Relaxed structures: C2/m BiSe2(100) on F-43m GaAs(100)

2 cells of BiSe2(100) on 6 of GaAs(100), with [010] along [01-1]; the film is strained by −1.3% and −4.0% in the plane and +2.0% along its normal. The learned potential PET-MAD placed the film on the substrate, for up to three pairs of terminations. DFT then relaxed up to 6 Å on each side of the interface, with the rest of the substrate held and the rest of the film rigid, and the same atoms of each slab alone.

The interface (48 As, 32 Bi, 48 Ga and 64 Se atoms), relaxed in r2SCAN+rVV10:
192
Lattice="0 7.9899 0 -11.9848 -3.9949 0 0 0 64" pbc="T T F"
As -7.987 -2.018 6.874
As -11.982 1.977 6.874
As -3.993 1.977 6.874
Ga -9.488 -2.001 8.66
Ga -6.496 -2.001 8.666
Ga -10.491 1.994 8.666
Ga -5.493 1.994 8.66
Ga -2.501 1.994 8.666
Ga -1.498 5.989 8.66
As -9.986 -0.004 9.987
As -5.993 -0.001 9.986
As -1.997 -0.004 9.987
As -9.988 3.994 9.986
As -5.992 3.991 9.987
As -1.998 3.994 9.986
Ga -7.99 0.022 11.419
Ga -3.996 -0.021 11.418
Ga 0 0.022 11.419
Ga -7.991 3.974 11.418
Ga -3.995 4.017 11.419
Ga -0.001 3.974 11.418
As -7.99 -1.998 12.834
As -7.99 1.998 12.834
As -3.995 1.998 12.834
As 0 1.998 12.834
As -3.995 5.992 12.834
As 0 5.992 12.834
Ga -9.987 -1.998 14.246
Ga -5.992 -1.997 14.246
Ga -9.987 1.997 14.246
Ga -5.992 1.998 14.246
Ga -1.997 1.998 14.246
Ga -1.997 5.992 14.246
As -9.987 0 15.659
As -5.992 0 15.659
As -1.997 0 15.659
As -9.987 3.995 15.659
As -5.992 3.995 15.659
As -1.997 3.995 15.659
Ga -7.99 0 17.071
Ga -3.995 0 17.071
Ga 0 0 17.071
Ga -7.99 3.995 17.071
Ga -3.995 3.995 17.071
Ga 0 3.995 17.071
As -7.99 -1.998 18.484
As -7.99 1.998 18.484
As -3.995 1.998 18.484
As 0 1.998 18.484
As -3.995 5.992 18.484
As 0 5.992 18.484
Ga -9.987 -1.998 19.896
Ga -5.992 -1.997 19.896
Ga -9.987 1.997 19.896
Ga -5.992 1.998 19.896
Ga -1.997 1.998 19.896
Ga -1.997 5.992 19.896
As -9.987 0 21.308
As -5.992 0 21.308
As -1.997 0 21.308
As -9.987 3.995 21.308
As -5.992 3.995 21.308
As -1.997 3.995 21.308
Ga -7.99 0 22.721
Ga -3.995 0 22.721
Ga 0 0 22.721
Ga -7.99 3.995 22.721
Ga -3.995 3.995 22.721
Ga 0 3.995 22.721
As -11.951 -2.003 24.125
As -11.964 1.994 24.133
As -4.019 2 24.093
As -3.999 5.995 24.119
As -8.02 -1.998 24.172
As -7.985 1.998 24.167
Ga -2.008 1.99 25.433
Ga -5.986 -1.966 25.543
Ga -1.991 5.988 25.512
Ga -10.016 -2.019 25.645
Ga -9.989 1.975 25.595
Ga -5.96 2.022 25.57
As -2.013 0.034 26.856
As -2.026 3.945 26.851
As -5.992 0.023 26.969
As -5.987 4.04 26.97
As -10.051 0.002 27.061
As -10.03 3.935 27.068
Ga -3.944 -0.027 28.323
Ga -3.948 4.018 28.332
Ga -8.005 -0.132 28.418
Ga -0.137 0.063 28.395
Ga -0.164 3.857 28.391
Ga -7.981 4.027 28.43
As -7.833 1.954 29.709
Se -3.977 1.987 29.736
Se -0.84 5.964 29.709
As -3.375 5.987 29.813
As -11.762 -2.03 29.898
Bi -7.292 -2.031 30.147
Se -9.688 2.613 31.126
Se -9.5 -1.149 31.465
Bi -1.664 1.987 31.91
Bi -6.212 1.799 32.014
Se -8.146 3.687 32.637
Se -0.248 4.259 32.704
Se -0.289 7.689 32.705
Se -7.799 -0.267 33.024
Bi -2.955 5.885 33.036
Se -4.85 3.98 33.973
Se -4.626 -0.101 34.063
Se -11.423 -0.155 34.879
Se -11.42 3.877 34.89
Bi -9.275 -2.144 35.11
Bi -9.243 1.821 35.074
Se -2.129 1.934 35.777
Se -2.112 5.89 35.756
Bi -4.789 1.885 36.321
Bi -4.789 5.88 36.321
Se -7.62 -0.105 36.531
Se -7.62 3.89 36.531
Se -10.614 -2.076 37.513
Se -10.614 1.919 37.513
Bi -1.461 -0.066 37.721
Bi -1.461 3.929 37.721
Se -4.116 -0.112 38.32
Se -4.116 3.883 38.32
Bi -8.988 -0.084 38.919
Bi -8.988 3.911 38.919
Se -6.895 -2.062 39.274
Se -6.895 1.933 39.274
Se -1.698 1.909 39.932
Se -1.698 5.904 39.932
Se -11.509 -2.081 40.894
Se -11.509 1.914 40.894
Se -6.314 1.882 41.56
Se -6.314 5.877 41.56
Bi -4.221 -0.089 41.908
Bi -4.221 3.906 41.908
Se -9.095 -0.069 42.503
Se -9.095 3.926 42.503
Bi -11.749 -0.112 43.107
Bi -11.749 3.882 43.107
Se -2.595 1.892 43.316
Se -2.595 5.887 43.316
Se -5.589 -0.078 44.298
Se -5.589 3.917 44.298
Bi -8.421 -2.063 44.507
Bi -8.421 1.932 44.507
Se -11.076 -2.11 45.106
Se -11.076 1.885 45.106
Bi -3.963 1.914 45.705
Bi -3.963 5.909 45.705
Se -1.871 -0.064 46.059
Se -1.871 3.931 46.059
Se -8.657 -0.088 46.718
Se -8.657 3.906 46.718
Se -6.485 -0.084 47.679
Se -6.485 3.911 47.679
Se -1.289 -0.116 48.346
Se -1.289 3.879 48.346
Bi -11.181 -2.087 48.694
Bi -11.181 1.908 48.694
Se -4.07 1.928 49.289
Se -4.07 5.923 49.289
Bi -6.724 -2.11 49.892
Bi -6.724 1.885 49.892
Se -9.555 -0.105 50.102
Se -9.555 3.89 50.102
Se -0.564 1.919 51.084
Se -0.564 5.914 51.084
Bi -3.396 -0.066 51.292
Bi -3.396 3.929 51.292
Se -6.062 -0.142 51.868
Se -6.062 3.853 51.868
Bi -10.856 -0.087 52.512
Bi -10.856 3.908 52.512
Se -8.797 -2.08 53.026
Se -8.797 1.915 53.026
Se -3.66 1.971 53.458
Se -3.66 5.966 53.458
Se -1.627 1.165 54.374
Se -1.627 5.16 54.374
Se -7.886 -2.027 55.22
Se -7.886 1.968 55.22
Bi -5.662 0.018 55.3
Bi -5.662 4.013 55.3
Se -11.495 -0.032 56.642
Se -11.495 3.963 56.642
Bi -1.337 1.957 56.913
Bi -1.337 5.952 56.913
Se -5.009 1.997 57.118
Se -5.009 5.992 57.118

The strained slab of C2/m BiSe2(100) alone (32 Bi and 64 Se atoms), relaxed in r2SCAN+rVV10:
96
Lattice="0 7.9899 0 -11.9848 -3.9949 0 0 0 40.32" pbc="T T F"
Se -3.138 -0.196 6.859
Se -3.141 3.798 6.858
Bi -6.784 -0.147 7.03
Bi -6.784 3.852 7.03
Se -8.617 -2.148 7.267
Se -8.614 1.846 7.263
Bi -2.482 1.78 8.672
Se -0.248 3.839 8.744
Bi -2.482 5.774 8.672
Se -0.249 7.832 8.745
Se -6.508 0.694 9.55
Se -6.508 4.692 9.55
Se -4.491 -0.141 10.49
Se -4.491 3.855 10.49
Se -11.348 -0.101 10.948
Se -11.349 3.893 10.95
Bi -9.282 -2.1 11.459
Bi -9.281 1.895 11.459
Se -2.087 1.945 12.104
Se -2.087 5.94 12.104
Bi -4.761 1.878 12.672
Bi -4.761 5.873 12.672
Se -7.591 -0.112 12.881
Se -7.591 3.883 12.881
Se -10.586 -2.083 13.863
Se -10.586 1.912 13.863
Bi -1.433 -0.073 14.071
Bi -1.433 3.922 14.071
Se -4.088 -0.12 14.671
Se -4.088 3.875 14.671
Bi -8.96 -0.091 15.27
Bi -8.96 3.904 15.27
Se -6.867 -2.069 15.624
Se -6.867 1.926 15.624
Se -1.669 1.902 16.283
Se -1.669 5.897 16.283
Se -11.481 -2.088 17.244
Se -11.481 1.907 17.244
Se -6.286 1.875 17.91
Se -6.286 5.87 17.91
Bi -4.192 -0.097 18.258
Bi -4.192 3.898 18.258
Se -9.067 -0.076 18.854
Se -9.067 3.919 18.854
Bi -11.721 -0.12 19.457
Bi -11.721 3.875 19.457
Se -2.566 1.885 19.667
Se -2.566 5.88 19.667
Se -5.561 -0.086 20.649
Se -5.561 3.909 20.649
Bi -8.393 -2.07 20.857
Bi -8.393 1.925 20.857
Se -11.048 -2.117 21.456
Se -11.048 1.878 21.456
Bi -3.935 1.907 22.055
Bi -3.935 5.901 22.055
Se -1.843 -0.071 22.41
Se -1.843 3.923 22.41
Se -8.629 -0.096 23.068
Se -8.629 3.899 23.068
Se -6.457 -0.091 24.03
Se -6.457 3.904 24.03
Se -1.261 -0.123 24.696
Se -1.261 3.872 24.696
Bi -11.152 -2.094 25.044
Bi -11.152 1.901 25.044
Se -4.042 1.921 25.639
Se -4.042 5.916 25.639
Bi -6.696 -2.117 26.243
Bi -6.696 1.878 26.243
Se -9.527 -0.112 26.452
Se -9.527 3.883 26.452
Se -0.536 1.912 27.434
Se -0.536 5.907 27.434
Bi -3.368 -0.073 27.642
Bi -3.368 3.922 27.642
Se -6.034 -0.149 28.218
Se -6.034 3.846 28.218
Bi -10.828 -0.094 28.863
Bi -10.828 3.901 28.863
Se -8.769 -2.088 29.376
Se -8.769 1.907 29.376
Se -3.632 1.964 29.809
Se -3.632 5.959 29.809
Se -1.599 1.158 30.725
Se -1.599 5.153 30.725
Se -7.857 -2.034 31.57
Se -7.857 1.961 31.57
Bi -5.634 0.011 31.65
Bi -5.634 4.006 31.65
Se -11.467 -0.039 32.993
Se -11.467 3.956 32.993
Bi -1.308 1.95 33.263
Bi -1.308 5.945 33.263
Se -4.981 1.99 33.468
Se -4.981 5.985 33.468

The interface (48 As, 32 Bi, 48 Ga and 64 Se atoms), relaxed in r2SCAN+rVV10:
192
Lattice="0 7.9899 0 -11.9848 -3.9949 0 0 0 64" pbc="T T F"
Ga -7.989 -0.001 7.423
Ga -3.994 3.994 7.423
Ga 0.001 7.989 7.423
As -7.993 -2.287 7.518
As -3.998 1.708 7.518
As -7.996 2.286 7.518
As -0.006 2.286 7.518
As -0.003 5.703 7.518
As -4.001 6.281 7.518
Ga -9.991 -2 9.025
Ga -5.997 -1.999 9.025
Ga -9.992 1.996 9.025
Ga -5.996 1.995 9.025
Ga -2.002 1.996 9.025
Ga -2.001 5.99 9.025
As -9.986 -0.004 10.472
As -5.995 -0.003 10.473
As -1.996 -0.004 10.472
As -9.99 3.992 10.473
As -5.991 3.991 10.472
As -2 3.992 10.473
Ga -7.99 0 11.88
Ga -3.995 0 11.88
Ga 0 0 11.88
Ga -7.99 3.995 11.88
Ga -3.995 3.995 11.88
Ga 0 3.995 11.88
As -7.99 -1.998 13.293
As -7.99 1.998 13.293
As -3.995 1.998 13.293
As 0 1.998 13.293
As -3.995 5.992 13.293
As 0 5.992 13.293
Ga -9.987 -1.998 14.705
Ga -5.992 -1.997 14.705
Ga -9.987 1.997 14.705
Ga -5.992 1.998 14.705
Ga -1.997 1.998 14.705
Ga -1.997 5.992 14.705
As -9.987 0 16.118
As -5.992 0 16.118
As -1.997 0 16.118
As -9.987 3.995 16.118
As -5.992 3.995 16.118
As -1.997 3.995 16.118
Ga -7.99 0 17.53
Ga -3.995 0 17.53
Ga 0 0 17.53
Ga -7.99 3.995 17.53
Ga -3.995 3.995 17.53
Ga 0 3.995 17.53
As -7.99 -1.998 18.943
As -7.99 1.998 18.943
As -3.995 1.998 18.943
As 0 1.998 18.943
As -3.995 5.992 18.943
As 0 5.992 18.943
Ga -9.987 -1.998 20.355
Ga -5.992 -1.997 20.355
Ga -9.987 1.997 20.355
Ga -5.992 1.998 20.355
Ga -1.997 1.998 20.355
Ga -1.997 5.992 20.355
As -9.987 0 21.767
As -5.992 0 21.767
As -1.997 0 21.767
As -9.987 3.995 21.767
As -5.992 3.995 21.767
As -1.997 3.995 21.767
Ga -7.98 3.99 23.08
Ga -11.983 -3.968 23.203
Ga -7.988 -0.054 23.157
Ga -4.003 4.008 23.238
Ga -0.016 4.014 23.185
Ga -3.994 0.008 23.255
As -8.01 2.017 24.416
As -7.949 -2.095 24.527
As -0.013 2.045 24.618
As -0.042 6.008 24.599
As -4.004 2.027 24.703
As -3.972 5.988 24.739
Ga -9.917 -2.104 25.945
Ga -6.152 1.906 25.937
Ga -9.933 2.091 25.875
Ga -6.051 -2.002 26.083
Ga -1.968 2.028 26.149
Ga -1.945 6.14 26.198
As -9.411 0.021 27.146
As -10.477 3.961 27.334
As -6.638 -0.01 27.408
As -6.312 3.831 27.505
As -1.581 4.077 27.534
As -2.075 0.144 27.682
Ga -4.384 0.345 28.575
Ga -11.314 -0.018 28.668
Ga -8.513 3.758 28.666
Se -4.992 2.839 29.374
Se -11.122 -2.077 30
Bi -2.775 4.433 30.133
Se -4.319 -1.231 30.434
Se -11.515 1.572 30.433
Bi -1.743 0.479 31.394
Bi -9.255 3.493 31.359
Se -7.758 -2.099 31.883
Se -7.457 1.486 31.884
Se -3.718 2.132 32.05
Bi -10.374 -0.573 32.157
Se -2.34 6.181 32.894
Se -0.237 1.711 33.514
Se -0.18 5.782 33.785
Se -7.032 -2.226 34.135
Se -7.038 1.754 34.2
Bi -4.933 3.709 34.65
Bi -4.919 -0.224 34.66
Se -9.768 -0.203 35.292
Se -9.75 3.781 35.333
Bi -0.452 3.761 35.869
Bi -0.452 7.756 35.869
Se -3.282 1.771 36.078
Se -3.282 5.766 36.078
Se -6.277 -0.2 37.06
Se -6.277 3.795 37.06
Bi -9.109 -2.184 37.269
Bi -9.109 1.811 37.269
Se -11.764 -2.231 37.868
Se -11.764 1.764 37.868
Bi -4.651 1.792 38.467
Bi -4.651 5.787 38.467
Se -2.558 -0.186 38.822
Se -2.558 3.809 38.822
Se -9.345 -0.21 39.48
Se -9.345 3.785 39.48
Se -7.172 -0.205 40.442
Se -7.172 3.79 40.442
Se -1.977 -0.237 41.108
Se -1.977 3.758 41.108
Bi -11.868 -2.208 41.456
Bi -11.868 1.787 41.456
Se -4.758 1.807 42.051
Se -4.758 5.802 42.051
Bi -7.412 -2.231 42.655
Bi -7.412 1.764 42.655
Se -10.242 -0.227 42.864
Se -10.242 3.768 42.864
Se -1.252 1.798 43.846
Se -1.252 5.793 43.846
Bi -4.084 -0.187 44.054
Bi -4.084 3.808 44.054
Se -6.739 -0.234 44.654
Se -6.739 3.761 44.654
Bi -11.611 -0.205 45.253
Bi -11.611 3.79 45.253
Se -9.518 -2.183 45.607
Se -9.518 1.812 45.607
Se -4.32 1.788 46.266
Se -4.32 5.783 46.266
Se -2.147 1.793 47.227
Se -2.147 5.787 47.227
Se -8.937 -2.235 47.893
Se -8.937 1.761 47.893
Bi -6.843 -0.211 48.241
Bi -6.843 3.784 48.241
Se -11.718 -0.19 48.837
Se -11.718 3.805 48.837
Bi -2.387 -0.234 49.44
Bi -2.387 3.761 49.44
Se -5.217 1.771 49.65
Se -5.217 5.766 49.65
Se -8.212 -0.2 50.632
Se -8.212 3.795 50.632
Bi -11.044 -2.184 50.84
Bi -11.044 1.811 50.84
Se -1.725 1.734 51.416
Se -1.725 5.73 51.416
Bi -6.518 1.789 52.06
Bi -6.518 5.784 52.06
Se -4.46 -0.204 52.574
Se -4.46 3.791 52.574
Se -11.307 -0.148 53.006
Se -11.307 3.847 53.006
Se -9.275 -0.953 53.922
Se -9.275 3.042 53.922
Se -3.548 -0.151 54.768
Bi -1.325 1.894 54.847
Se -3.548 3.844 54.768
Bi -1.325 5.889 54.847
Se -7.158 -2.15 56.19
Se -7.158 1.845 56.19
Bi -8.984 -0.162 56.461
Bi -8.984 3.833 56.461
Se -0.672 -0.122 56.666
Se -0.672 3.873 56.666
